Relaxed structures from a DFT study of the Al-terminated θ-CuAl2(110) / Si-terminated fluorite CoSi2(111) junction

They can include metastable forms and reference structures, such as a clean host or a free molecule. Learned potentials proposed many of the starting structures, and made any amorphous part.

The stack (Al42Co28Cu25Si56), relaxed in r2SCAN under constraints:
151
Lattice="9.7716 0 0 -4.8858 8.5497 0 0 0 36" pbc="T T F"
Al 2.443 2.913 6.5
Al 7.329 2.913 6.5
Al 0 7.188 6.5
Al 4.886 7.188 6.5
Cu 1.221 0.776 7.244
Cu 3.664 0.776 7.244
Cu 6.107 0.776 7.244
Cu 8.55 0.776 7.244
Cu -1.221 5.051 7.244
Cu 1.221 5.051 7.244
Cu 3.664 5.051 7.244
Cu 6.107 5.051 7.244
Al 0 2.913 7.989
Al 4.886 2.913 7.989
Al -2.443 7.188 7.989
Al 2.443 7.188 7.989
Al 2.443 1.553 9.344
Al 7.329 1.553 9.344
Al -2.443 4.274 9.344
Al 2.443 4.274 9.344
Al 0 5.828 9.344
Al 4.886 5.828 9.344
Al -4.886 8.549 9.344
Al 0 8.549 9.344
Al 0 2.913 10.699
Al 4.886 2.913 10.699
Al -2.443 7.188 10.699
Al 2.443 7.188 10.699
Cu 1.223 0.753 11.4
Cu 3.673 0.781 11.448
Cu 6.108 0.773 11.434
Cu -1.228 5.067 11.411
Cu 1.225 5.054 11.396
Cu 6.1 5.083 11.413
Cu 8.547 0.736 11.475
Cu 3.674 5.062 11.49
Al 7.316 2.926 12.008
Al 2.433 2.898 12.093
Al 0.006 7.188 12.093
Al 4.928 7.194 12.315
Al -0.018 4.287 13.429
Al 0.047 1.359 13.517
Al 2.415 5.834 13.508
Al -2.468 5.917 13.527
Al 7.326 0.047 13.633
Al 2.437 0.051 13.597
Al 4.87 1.491 13.568
Al 4.903 4.469 13.581
Al 7.179 3.016 14.624
Al -0.054 7.339 14.739
Al 2.508 2.761 14.75
Al 4.873 7.217 15.041
Cu -0.289 2.814 15.376
Cu 4.883 2.996 15.545
Cu 1.344 4.825 15.46
Cu -1.204 5.197 15.53
Cu 6.104 0.827 15.709
Cu 1.232 0.742 15.807
Cu 6.069 5.146 15.808
Cu 2.433 7.119 15.805
Al 8.448 0.711 16.663
Al 3.809 1.11 16.744
Al 3.673 4.968 16.702
Al -2.627 7.209 16.74
Cu 7.542 3.383 16.969
Al 1.32 2.857 17.09
Al 0.368 6.333 17.067
Si 6.06 5.337 18.364
Si 0.554 0.54 18.485
Si 6.72 1.766 18.516
Si 2.579 6.711 18.487
Si -0.301 4.199 18.638
Si 3.279 3.013 18.65
Si -0.951 7.851 18.682
Co 8.186 0.182 19.17
Co 4.612 1.341 19.202
Co 3.946 5.054 19.188
Co -3.042 7.382 19.215
Co 7.407 3.782 19.345
Co 0.477 6.251 19.325
Co 1.158 2.593 19.353
Si 4.64 7.061 20.044
Si 2.515 0.912 20.103
Si -0.944 2.164 20.122
Si 5.318 3.393 20.076
Si 1.864 4.636 20.12
Si -1.659 5.802 20.124
Si 1.197 8.306 20.058
Si 8.152 0.136 21.542
Si 4.64 1.354 21.56
Si 1.157 2.576 21.64
Si 7.425 3.789 21.623
Si 3.951 5.033 21.551
Si 0.461 6.247 21.625
Si -3.039 7.438 21.568
Co 1.164 8.294 22.349
Co 2.547 0.918 22.368
Co -0.949 2.152 22.393
Co 5.306 3.385 22.365
Co 1.862 4.616 22.391
Co -1.644 5.827 22.394
Co 4.632 7.054 22.352
Si 0.443 0.52 23.176
Si 6.713 1.765 23.175
Si 3.226 2.958 23.179
Si -0.252 4.193 23.173
Si 6.013 5.417 23.17
Si 2.54 6.654 23.174
Si -0.939 7.861 23.176
Si 2.539 0.942 24.681
Si -0.95 2.164 24.681
Si 5.331 3.385 24.681
Si 1.841 4.606 24.681
Si -1.648 5.828 24.681
Si 4.633 7.049 24.681
Si 1.144 8.271 24.681
Co 0.439 0.531 25.477
Co 6.72 1.752 25.477
Co 3.231 2.973 25.477
Co -0.259 4.195 25.477
Co 6.022 5.416 25.477
Co 2.533 6.638 25.477
Co -0.957 7.859 25.477
Si 8.11 0.119 26.273
Si 4.62 1.34 26.273
Si 1.13 2.562 26.273
Si 7.412 3.783 26.273
Si 3.922 5.005 26.273
Si 0.432 6.226 26.273
Si -3.058 7.447 26.273
Si 0.437 0.529 27.781
Si 6.718 1.751 27.781
Si 3.228 2.972 27.781
Si -0.261 4.194 27.781
Si 6.02 5.415 27.781
Si 2.53 6.636 27.781
Si -0.959 7.858 27.781
Co 8.107 0.118 28.577
Co 4.617 1.339 28.577
Co 1.128 2.561 28.577
Co 7.409 3.782 28.577
Co 3.92 5.003 28.577
Co 0.43 6.225 28.577
Co -3.06 7.446 28.577
Si 2.517 0.927 29.373
Si -0.973 2.149 29.373
Si 5.309 3.37 29.373
Si 1.819 4.592 29.373
Si -1.671 5.813 29.373
Si 4.611 7.034 29.373
Si 1.121 8.256 29.373

The stack (Al42Co28Cu25Si56), relaxed in r2SCAN under constraints:
151
Lattice="9.7716 0 0 -4.8858 8.5497 0 0 0 36" pbc="T T F"
Al 2.443 2.913 6.5
Al 7.329 2.913 6.5
Al 0 7.188 6.5
Al 4.886 7.188 6.5
Cu 1.221 0.776 7.244
Cu 3.664 0.776 7.244
Cu 6.107 0.776 7.244
Cu 8.55 0.776 7.244
Cu -1.221 5.051 7.244
Cu 1.221 5.051 7.244
Cu 3.664 5.051 7.244
Cu 6.107 5.051 7.244
Al 0 2.913 7.989
Al 4.886 2.913 7.989
Al -2.443 7.188 7.989
Al 2.443 7.188 7.989
Al 2.443 1.553 9.344
Al 7.329 1.553 9.344
Al -2.443 4.274 9.344
Al 2.443 4.274 9.344
Al 0 5.828 9.344
Al 4.886 5.828 9.344
Al -4.886 8.549 9.344
Al 0 8.549 9.344
Al 0 2.913 10.699
Al 4.886 2.913 10.699
Al -2.443 7.188 10.699
Al 2.443 7.188 10.699
Cu 1.206 0.746 11.391
Cu 3.665 0.766 11.425
Cu -1.22 5.036 11.423
Cu 1.237 5.096 11.402
Cu 6.121 5.051 11.435
Cu 8.53 0.745 11.479
Cu 6.096 0.789 11.455
Cu 3.704 5.069 11.486
Al 2.431 2.912 11.91
Al -0.016 7.193 12.127
Al 7.317 2.915 12.188
Al 4.941 7.184 12.291
Al 0.057 4.33 13.448
Al -0.008 1.419 13.506
Al -2.42 5.85 13.545
Al 2.487 5.931 13.492
Al -2.497 8.515 13.519
Al 4.881 1.559 13.566
Al 7.283 0.196 13.669
Al 4.946 4.457 13.658
Al 2.391 2.774 14.462
Al -0.031 7.386 14.792
Al 7.158 2.902 14.889
Al 4.939 7.182 15.02
Cu -0.138 2.876 15.44
Cu 1.514 4.845 15.446
Cu 3.55 0.835 15.547
Cu -1.062 5.26 15.532
Cu 4.697 2.995 15.703
Cu 2.478 7.276 15.727
Cu 1.145 0.726 15.756
Cu 6.203 5.132 15.851
Al 8.617 0.698 16.711
Al 5.727 0.863 16.719
Al 3.829 5.148 16.69
Al -2.372 7.308 16.699
Al 1.842 2.805 16.966
Cu -1.861 3.578 17.067
Al 0.675 6.321 17.084
Si 0.997 0.594 18.408
Si 6.54 5.404 18.393
Si 3.822 3.048 18.53
Si 3.005 6.788 18.536
Si 7.269 1.868 18.635
Si 0.208 4.238 18.631
Si -0.473 7.945 18.642
Co 8.676 0.229 19.208
Co 5.17 1.398 19.2
Co 4.398 5.116 19.161
Co -2.563 7.476 19.175
Co 1.682 2.631 19.256
Co 0.928 6.301 19.347
Co -1.858 3.87 19.4
Si 5.132 7.112 20.036
Si 3.035 0.984 20.051
Si -0.415 2.224 20.114
Si 5.793 3.478 20.07
Si 2.343 4.675 20.092
Si -1.186 5.893 20.127
Si 1.678 8.34 20.097
Si 4.431 5.097 21.534
Si -2.553 7.519 21.542
Si 8.649 0.201 21.557
Si 5.138 1.42 21.554
Si 1.661 2.636 21.586
Si -1.85 3.862 21.649
Si 0.944 6.309 21.633
Co 3.043 0.99 22.342
Co 5.128 7.111 22.344
Co -0.44 2.222 22.384
Co 5.793 3.454 22.358
Co 2.347 4.67 22.369
Co -1.164 5.909 22.397
Co 1.658 8.355 22.364
Si 0.944 0.582 23.164
Si 7.212 1.833 23.165
Si 3.713 3.024 23.169
Si 0.24 4.265 23.165
Si 6.501 5.481 23.166
Si 3.035 6.707 23.166
Si -0.45 7.936 23.17
Si 3.032 1.009 24.673
Si -0.458 2.23 24.673
Si 5.824 3.452 24.673
Si 2.334 4.673 24.673
Si -1.156 5.894 24.673
Si 5.126 7.116 24.673
Si 1.636 8.337 24.673
Co 0.931 0.597 25.469
Co 7.213 1.818 25.469
Co 3.723 3.04 25.469
Co 0.233 4.261 25.469
Co 6.515 5.483 25.469
Co 3.025 6.704 25.469
Co -0.465 7.925 25.469
Si 8.602 0.185 26.265
Si 5.112 1.407 26.265
Si 1.622 2.628 26.265
Si -1.868 3.85 26.265
Si 4.414 5.071 26.265
Si 0.924 6.292 26.265
Si -2.566 7.514 26.265
Si 0.929 0.596 27.773
Si 7.21 1.817 27.773
Si 3.721 3.039 27.773
Si 0.231 4.26 27.773
Si 6.512 5.481 27.773
Si 3.023 6.703 27.773
Si -0.467 7.924 27.773
Co 8.6 0.184 28.569
Co 5.11 1.406 28.569
Co 1.62 2.627 28.569
Co -1.87 3.848 28.569
Co 4.412 5.07 28.569
Co 0.922 6.291 28.569
Co -2.568 7.512 28.569
Si 3.009 0.994 29.365
Si -0.481 2.215 29.365
Si 5.801 3.437 29.365
Si 2.311 4.658 29.365
Si -1.179 5.879 29.365
Si 5.103 7.101 29.365
Si 1.613 8.322 29.365

The stack (Al42Co28Cu25Si56), relaxed in r2SCAN under constraints:
151
Lattice="9.7716 0 0 -4.8858 8.5497 0 0 0 36" pbc="T T F"
Al 2.443 2.913 6.5
Al 7.329 2.913 6.5
Al 0 7.188 6.5
Al 4.886 7.188 6.5
Cu 1.221 0.776 7.244
Cu 3.664 0.776 7.244
Cu 6.107 0.776 7.244
Cu 8.55 0.776 7.244
Cu -1.221 5.051 7.244
Cu 1.221 5.051 7.244
Cu 3.664 5.051 7.244
Cu 6.107 5.051 7.244
Al 0 2.913 7.989
Al 4.886 2.913 7.989
Al -2.443 7.188 7.989
Al 2.443 7.188 7.989
Al 2.443 1.553 9.344
Al 7.329 1.553 9.344
Al -2.443 4.274 9.344
Al 2.443 4.274 9.344
Al 0 5.828 9.344
Al 4.886 5.828 9.344
Al -4.886 8.549 9.344
Al 0 8.549 9.344
Al 0 2.913 10.699
Al 4.886 2.913 10.699
Al -2.443 7.188 10.699
Al 2.443 7.188 10.699
Cu 1.204 0.743 11.403
Cu 3.653 0.77 11.432
Cu 6.078 0.777 11.432
Cu -1.207 5.055 11.448
Cu 1.22 5.094 11.421
Cu 6.139 5.074 11.419
Cu 8.533 0.725 11.459
Cu 3.699 5.07 11.452
Al 2.435 2.922 11.925
Al 7.329 2.912 12.073
Al -0.027 7.204 12.209
Al 4.931 7.178 12.29
Al -0.082 1.525 13.468
Al 4.979 4.403 13.518
Al 2.483 5.815 13.471
Al -2.474 8.523 13.539
Al 7.244 0.13 13.586
Al 4.84 1.476 13.603
Al 0.032 4.382 13.57
Al -2.353 5.858 13.604
Al 2.371 2.715 14.47
Al 7.213 2.828 14.725
Al -0.122 7.417 14.897
Al 4.934 7.126 15.062
Cu 1.082 0.709 15.521
Cu 4.68 3.071 15.544
Cu 1.597 4.759 15.528
Cu 2.467 7.181 15.524
Cu -0.147 2.854 15.57
Cu 6.198 5.035 15.664
Cu 3.499 0.865 15.837
Cu -1.091 5.244 15.851
Al 8.587 0.494 16.737
Al 3.909 5.195 16.74
Al -2.522 7.283 16.719
Al 5.737 1.193 16.802
Al 1.877 2.655 16.994
Cu 7.625 3.217 17.012
Al 0.843 6.311 17.107
Si 3.084 0.872 18.464
Si -1.208 5.716 18.52
Si -0.454 2.197 18.581
Si 5.821 3.378 18.564
Si 5.129 7.039 18.552
Si 2.283 4.605 18.675
Si 1.684 8.229 18.676
Co 8.67 0.12 19.242
Co 4.405 5.022 19.193
Co -2.543 7.412 19.19
Co 5.156 1.324 19.259
Co 1.672 2.541 19.283
Co -1.859 3.754 19.371
Co 0.903 6.222 19.365
Si 0.991 0.513 20.084
Si 7.246 1.726 20.145
Si 3.772 2.953 20.086
Si 0.238 4.167 20.146
Si 6.508 5.402 20.085
Si 3.053 6.646 20.124
Si -0.477 7.861 20.112
Si 8.643 0.109 21.592
Si 5.134 1.323 21.598
Si 1.654 2.547 21.609
Si -1.852 3.768 21.644
Si 4.433 4.998 21.569
Si -2.55 7.428 21.561
Si 0.933 6.215 21.655
Co 0.968 0.512 22.382
Co 7.235 1.718 22.406
Co 3.76 2.971 22.374
Co 0.26 4.172 22.417
Co 6.523 5.411 22.381
Co 3.054 6.629 22.39
Co -0.465 7.855 22.395
Si 3.057 0.946 23.193
Si -0.431 2.135 23.191
Si 5.853 3.372 23.19
Si 2.37 4.595 23.189
Si -1.144 5.815 23.19
Si 5.151 7.043 23.195
Si 1.649 8.247 23.195
Si 0.955 0.521 24.699
Si 7.237 1.743 24.699
Si 3.747 2.964 24.699
Si 0.257 4.185 24.699
Si 6.539 5.407 24.699
Si 3.049 6.628 24.699
Si -0.441 7.85 24.699
Co 3.056 0.933 25.495
Co -0.434 2.154 25.495
Co 5.848 3.376 25.495
Co 2.358 4.597 25.495
Co -1.132 5.819 25.495
Co 5.15 7.04 25.495
Co 1.66 8.261 25.495
Si 8.647 0.123 26.291
Si 5.157 1.345 26.291
Si 1.667 2.566 26.291
Si -1.823 3.787 26.291
Si 4.459 5.009 26.291
Si 0.969 6.23 26.291
Si -2.521 7.452 26.291
Si 3.058 0.934 27.799
Si -0.432 2.156 27.799
Si 5.85 3.377 27.799
Si 2.36 4.598 27.799
Si -1.13 5.82 27.799
Si 5.152 7.041 27.799
Si 1.662 8.263 27.799
Co 8.649 0.125 28.595
Co 5.159 1.346 28.595
Co 1.669 2.567 28.595
Co -1.821 3.789 28.595
Co 4.461 5.01 28.595
Co 0.971 6.231 28.595
Co -2.519 7.453 28.595
Si 0.978 0.536 29.391
Si 7.26 1.758 29.391
Si 3.77 2.979 29.391
Si 0.28 4.2 29.391
Si 6.562 5.422 29.391
Si 3.072 6.643 29.391
Si -0.418 7.864 29.391

The stack (Al40Co28Cu24Si56), relaxed in r2SCAN under constraints:
148
Lattice="9.7716 0 0 -4.8858 8.5497 0 0 0 36" pbc="T T F"
Al 2.443 2.913 6.5
Al 7.329 2.913 6.5
Al 0 7.188 6.5
Al 4.886 7.188 6.5
Cu 1.221 0.776 7.244
Cu 3.664 0.776 7.244
Cu 6.107 0.776 7.244
Cu 8.55 0.776 7.244
Cu -1.221 5.051 7.244
Cu 1.221 5.051 7.244
Cu 3.664 5.051 7.244
Cu 6.107 5.051 7.244
Al 0 2.913 7.989
Al 4.886 2.913 7.989
Al -2.443 7.188 7.989
Al 2.443 7.188 7.989
Al 2.443 1.553 9.344
Al 7.329 1.553 9.344
Al -2.443 4.274 9.344
Al 2.443 4.274 9.344
Al 0 5.828 9.344
Al 4.886 5.828 9.344
Al -4.886 8.549 9.344
Al 0 8.549 9.344
Al 0 2.913 10.699
Al 4.886 2.913 10.699
Al -2.443 7.188 10.699
Al 2.443 7.188 10.699
Cu 8.564 0.745 11.444
Cu 1.216 0.765 11.415
Cu 3.662 0.786 11.432
Cu 6.124 0.767 11.423
Cu -1.208 5.056 11.426
Cu 1.219 5.077 11.44
Cu 6.113 5.052 11.419
Cu 3.662 5.047 11.467
Al 2.399 2.917 12.109
Al 7.345 2.908 12.075
Al 0.002 7.204 12.178
Al 4.907 7.181 12.188
Al 0.019 1.508 13.523
Al 4.926 1.499 13.456
Al 0.012 4.244 13.515
Al 4.918 4.487 13.539
Al -2.428 5.838 13.517
Al -2.444 8.523 13.485
Al 7.348 0.037 13.57
Al 2.443 5.803 13.555
Al 7.317 3.03 14.691
Al 2.398 2.858 14.807
Al 0.106 7.179 14.859
Al 4.885 7.181 14.887
Cu 4.872 2.95 15.411
Cu 3.694 0.793 15.517
Cu 1.232 0.742 15.636
Cu -1.207 5.03 15.596
Cu 1.28 4.993 15.634
Cu 8.586 0.768 15.651
Cu 6.092 5.127 15.751
Cu 2.444 7.147 15.803
Al 6.178 0.986 16.078
Al -0.055 2.908 16.058
Al -2.295 7.235 16.061
Al 3.628 4.861 16.281
Si 4.158 6.823 17.662
Si 2.105 0.569 17.823
Si 8.215 1.719 17.812
Si 4.777 2.861 17.778
Si -2.23 5.355 17.774
Si 0.623 7.783 17.76
Si 1.38 4.096 17.852
Co -0.783 3.755 18.323
Co 5.381 5.01 18.289
Co 2.093 6.167 18.262
Co -0.04 0.186 18.361
Co -1.482 7.377 18.438
Co 6.177 1.276 18.505
Co 2.735 2.528 18.643
Si 6.846 3.367 19.192
Si -0.052 5.77 19.198
Si -3.595 7.026 19.21
Si 2.728 8.212 19.236
Si 4.104 0.852 19.299
Si 0.598 2.154 19.284
Si 3.407 4.562 19.305
Si 9.696 0.104 20.717
Si -0.79 3.757 20.712
Si 5.49 4.991 20.696
Si 2.029 6.2 20.69
Si 6.2 1.306 20.794
Si -1.472 7.406 20.76
Si 2.72 2.522 20.868
Co 0.586 2.131 21.537
Co 6.884 3.369 21.481
Co 3.407 4.588 21.544
Co -0.064 5.776 21.482
Co -3.589 7.008 21.491
Co 2.72 8.214 21.505
Co 4.106 0.879 21.57
Si 1.981 0.48 22.338
Si 8.258 1.718 22.331
Si 4.801 2.94 22.341
Si 1.299 4.158 22.343
Si -2.179 5.386 22.327
Si 4.102 6.603 22.347
Si 0.62 7.796 22.338
Si 4.103 0.898 23.837
Si 0.613 2.119 23.837
Si 6.895 3.341 23.837
Si 3.405 4.562 23.837
Si -0.085 5.783 23.837
Si -3.575 7.005 23.837
Si 2.707 8.226 23.837
Co 2.002 0.486 24.633
Co 8.284 1.707 24.633
Co 4.794 2.929 24.633
Co 1.304 4.15 24.633
Co -2.186 5.372 24.633
Co 4.096 6.593 24.633
Co 0.606 7.814 24.633
Si 9.673 0.074 25.429
Si 6.183 1.296 25.429
Si 2.693 2.517 25.429
Si -0.797 3.739 25.429
Si 5.485 4.96 25.429
Si 1.995 6.181 25.429
Si -1.495 7.403 25.429
Si 2 0.485 26.937
Si 8.282 1.706 26.937
Si 4.792 2.928 26.937
Si 1.302 4.149 26.937
Si -2.188 5.37 26.937
Si 4.094 6.592 26.937
Si 0.604 7.813 26.937
Co 9.671 0.073 27.733
Co 6.181 1.295 27.733
Co 2.691 2.516 27.733
Co -0.799 3.737 27.733
Co 5.483 4.959 27.733
Co 1.993 6.18 27.733
Co -1.497 7.401 27.733
Si 4.08 0.883 28.529
Si 0.59 2.104 28.529
Si 6.872 3.326 28.529
Si 3.382 4.547 28.529
Si -0.108 5.768 28.529
Si -3.598 6.99 28.529
Si 2.684 8.211 28.529

The stack (Al40Co28Cu24Si56), relaxed in r2SCAN under constraints:
148
Lattice="9.7716 0 0 -4.8858 8.5497 0 0 0 36" pbc="T T F"
Al 2.443 2.913 6.5
Al 7.329 2.913 6.5
Al 0 7.188 6.5
Al 4.886 7.188 6.5
Cu 1.221 0.776 7.244
Cu 3.664 0.776 7.244
Cu 6.107 0.776 7.244
Cu 8.55 0.776 7.244
Cu -1.221 5.051 7.244
Cu 1.221 5.051 7.244
Cu 3.664 5.051 7.244
Cu 6.107 5.051 7.244
Al 0 2.913 7.989
Al 4.886 2.913 7.989
Al -2.443 7.188 7.989
Al 2.443 7.188 7.989
Al 2.443 1.553 9.344
Al 7.329 1.553 9.344
Al -2.443 4.274 9.344
Al 2.443 4.274 9.344
Al 0 5.828 9.344
Al 4.886 5.828 9.344
Al -4.886 8.549 9.344
Al 0 8.549 9.344
Al 0 2.913 10.699
Al 4.886 2.913 10.699
Al -2.443 7.188 10.699
Al 2.443 7.188 10.699
Cu 8.558 0.745 11.438
Cu 1.215 0.758 11.427
Cu 3.652 0.798 11.447
Cu 6.111 0.785 11.436
Cu 6.107 5.047 11.414
Cu -1.21 5.068 11.406
Cu 1.226 5.069 11.437
Cu 3.66 5.031 11.471
Al 7.345 2.918 12.068
Al -0.001 7.21 12.141
Al 2.392 2.906 12.176
Al 4.913 7.172 12.194
Al 2.421 0 13.549
Al 7.328 0.051 13.54
Al 0.047 1.512 13.52
Al 4.873 1.463 13.514
Al 0.012 4.23 13.473
Al 4.925 4.417 13.546
Al 2.454 5.813 13.528
Al -2.481 5.864 13.473
Al 7.277 3.016 14.684
Al 0.061 7.212 14.826
Al 2.339 2.8 14.899
Al 4.882 7.186 14.906
Cu -1.249 5.061 15.428
Cu 8.561 0.85 15.547
Cu 4.84 2.916 15.496
Cu 1.219 5.024 15.597
Cu 3.645 0.768 15.666
Cu 2.412 7.183 15.712
Cu 1.179 0.67 15.78
Cu 6.061 5.063 15.896
Al 3.571 4.956 16.023
Al 6.196 0.926 16.076
Al -0.124 3.001 16.093
Al -2.308 7.117 16.099
Si 4.648 6.408 17.745
Si 1.005 7.56 17.735
Si 5.253 2.714 17.816
Si 1.709 3.865 17.764
Si -1.777 5.103 17.767
Si 2.444 0.343 17.86
Si 8.656 1.464 17.855
Co 2.48 5.926 18.142
Co -1.099 7.172 18.415
Co -4.547 8.428 18.402
Co 6.578 1.033 18.492
Co 3.149 2.322 18.482
Co -0.373 3.495 18.482
Co 5.922 4.738 18.507
Si 3.814 4.349 19.249
Si 0.346 5.55 19.188
Si 3.115 7.943 19.206
Si 4.5 0.649 19.28
Si 1.024 1.888 19.282
Si 7.294 3.085 19.273
Si -3.161 6.777 19.28
Si 2.425 5.948 20.665
Si -1.067 7.172 20.75
Si -4.56 8.396 20.738
Si 6.608 1.059 20.791
Si 3.124 2.293 20.776
Si -0.375 3.511 20.786
Si 5.912 4.73 20.787
Co 4.502 0.65 21.547
Co 1.019 1.873 21.539
Co 3.79 4.339 21.519
Co 0.346 5.554 21.486
Co -3.171 6.772 21.538
Co 3.114 7.951 21.493
Co 7.298 3.095 21.552
Si 2.404 0.244 22.349
Si 8.684 1.444 22.339
Si 5.185 2.696 22.344
Si 1.7 3.911 22.347
Si -1.764 5.138 22.337
Si 1.015 7.571 22.347
Si 4.501 6.349 22.351
Si 4.504 0.651 23.845
Si 1.014 1.872 23.845
Si 7.295 3.094 23.845
Si 3.806 4.315 23.845
Si 0.316 5.536 23.845
Si -3.174 6.758 23.845
Si 3.108 7.979 23.845
Co 2.403 0.239 24.641
Co 8.685 1.461 24.641
Co 5.195 2.682 24.641
Co 1.705 3.903 24.641
Co -1.785 5.125 24.641
Co 4.497 6.346 24.641
Co 1.007 7.567 24.641
Si 6.584 1.049 25.437
Si 3.094 2.27 25.437
Si -0.396 3.492 25.437
Si 5.886 4.713 25.437
Si 2.396 5.934 25.437
Si -1.094 7.156 25.437
Si -4.584 8.377 25.437
Si 2.401 0.238 26.945
Si 8.682 1.459 26.945
Si 5.193 2.681 26.945
Si 1.703 3.902 26.945
Si -1.787 5.123 26.945
Si 4.495 6.345 26.945
Si 1.005 7.566 26.945
Co 6.582 1.048 27.741
Co 3.092 2.269 27.741
Co -0.398 3.49 27.741
Co 5.884 4.712 27.741
Co 2.394 5.933 27.741
Co -1.096 7.155 27.741
Co -4.586 8.376 27.741
Si 4.481 0.636 28.537
Si 0.991 1.857 28.537
Si 7.273 3.079 28.537
Si 3.783 4.3 28.537
Si 0.293 5.521 28.537
Si -3.197 6.743 28.537
Si 3.085 7.964 28.537

The stack (Al40Co28Cu24Si56), relaxed in r2SCAN under constraints:
148
Lattice="9.7716 0 0 -4.8858 8.5497 0 0 0 36" pbc="T T F"
Al 2.443 2.913 6.5
Al 7.329 2.913 6.5
Al 0 7.188 6.5
Al 4.886 7.188 6.5
Cu 1.221 0.776 7.244
Cu 3.664 0.776 7.244
Cu 6.107 0.776 7.244
Cu 8.55 0.776 7.244
Cu -1.221 5.051 7.244
Cu 1.221 5.051 7.244
Cu 3.664 5.051 7.244
Cu 6.107 5.051 7.244
Al 0 2.913 7.989
Al 4.886 2.913 7.989
Al -2.443 7.188 7.989
Al 2.443 7.188 7.989
Al 2.443 1.553 9.344
Al 7.329 1.553 9.344
Al -2.443 4.274 9.344
Al 2.443 4.274 9.344
Al 0 5.828 9.344
Al 4.886 5.828 9.344
Al -4.886 8.549 9.344
Al 0 8.549 9.344
Al 0 2.913 10.699
Al 4.886 2.913 10.699
Al -2.443 7.188 10.699
Al 2.443 7.188 10.699
Cu 1.234 0.79 11.43
Cu 3.672 0.799 11.4
Cu 6.106 0.775 11.436
Cu 8.553 0.776 11.436
Cu -1.233 5.01 11.418
Cu 6.108 5.039 11.444
Cu 1.229 5.056 11.42
Cu 3.676 5.065 11.452
Al -0.028 7.182 12.049
Al 2.455 2.925 12.127
Al 4.911 7.194 12.121
Al 7.303 2.903 12.189
Al 7.334 0.147 13.53
Al 0.045 1.405 13.521
Al 4.877 1.587 13.51
Al 0.046 4.279 13.462
Al -2.441 5.804 13.522
Al 2.432 5.781 13.508
Al -2.416 8.504 13.457
Al 4.884 4.366 13.552
Al 0.058 7.133 14.645
Al 2.462 2.952 14.802
Al 4.982 7.299 14.806
Al 7.271 2.92 14.916
Cu 3.632 0.728 15.477
Cu -0.014 2.863 15.454
Cu -1.192 4.977 15.537
Cu 2.39 7.254 15.512
Cu 4.811 3.027 15.735
Cu 1.264 5.045 15.708
Cu 6.074 5.134 15.702
Cu 8.59 0.724 15.772
Al 5.977 0.806 16.094
Al 3.689 5.324 16.078
Al -2.155 7.079 16.114
Al 1.302 0.821 16.212
Si 2.676 3.611 17.504
Si -0.18 5.47 17.601
Si -0.22 2.12 17.667
Si 6.269 3.012 17.748
Si 5.71 6.639 17.699
Si 3.624 0.351 17.846
Si 2.419 7.961 17.778
Co 1.962 5.688 18.209
Co 4.628 4.61 18.262
Co -1.413 3.772 18.433
Co 4.569 8.544 18.402
Co 5.727 0.909 18.521
Co 1.905 1.815 18.477
Co -1.835 6.706 18.526
Si 4.174 2.473 19.225
Si 0.828 3.794 19.225
Si 0.295 7.345 19.206
Si 7.802 1.477 19.262
Si 6.742 4.976 19.313
Si 3.754 6.448 19.291
Si -3.194 8.373 19.387
Si 1.603 5.776 20.695
Si 5.705 0.913 20.819
Si 2.171 2.091 20.797
Si -1.304 3.425 20.771
Si 4.889 4.553 20.787
Si 4.348 8.334 20.802
Si -1.912 6.946 20.872
Co 7.822 1.378 21.524
Co 4.265 2.536 21.518
Co 0.824 3.789 21.487
Co 3.633 6.268 21.516
Co 0.195 7.374 21.509
Co 1.562 0.062 21.591
Co -2.753 4.966 21.553
Si 3.666 0.479 22.361
Si 0.158 1.747 22.369
Si 6.379 2.942 22.373
Si 2.909 4.209 22.371
Si -0.587 5.372 22.371
Si 5.707 6.621 22.396
Si 2.256 7.88 22.372
Si 1.525 0.106 23.864
Si 7.807 1.327 23.864
Si 4.317 2.548 23.864
Si 0.827 3.77 23.864
Si -2.663 4.991 23.864
Si 3.619 6.212 23.864
Si 0.129 7.434 23.864
Co 3.626 0.517 24.66
Co 0.136 1.739 24.66
Co 6.418 2.96 24.66
Co 2.928 4.181 24.66
Co -0.562 5.403 24.66
Co 5.72 6.624 24.66
Co 2.23 7.846 24.66
Si 5.727 0.929 25.456
Si 2.237 2.15 25.456
Si -1.253 3.372 25.456
Si 5.029 4.593 25.456
Si 1.539 5.814 25.456
Si -1.951 7.036 25.456
Si 4.331 8.257 25.456
Si 3.628 0.518 26.964
Si 0.138 1.74 26.964
Si 6.42 2.961 26.964
Si 2.93 4.183 26.964
Si -0.56 5.404 26.964
Si 5.722 6.625 26.964
Si 2.232 7.847 26.964
Co 5.729 0.93 27.76
Co 2.239 2.152 27.76
Co -1.251 3.373 27.76
Co 5.031 4.594 27.76
Co 1.541 5.816 27.76
Co -1.949 7.037 27.76
Co 4.333 8.258 27.76
Si 1.548 0.12 28.556
Si 7.83 1.342 28.556
Si 4.34 2.563 28.556
Si 0.85 3.785 28.556
Si -2.64 5.006 28.556
Si 3.642 6.227 28.556
Si 0.152 7.449 28.556
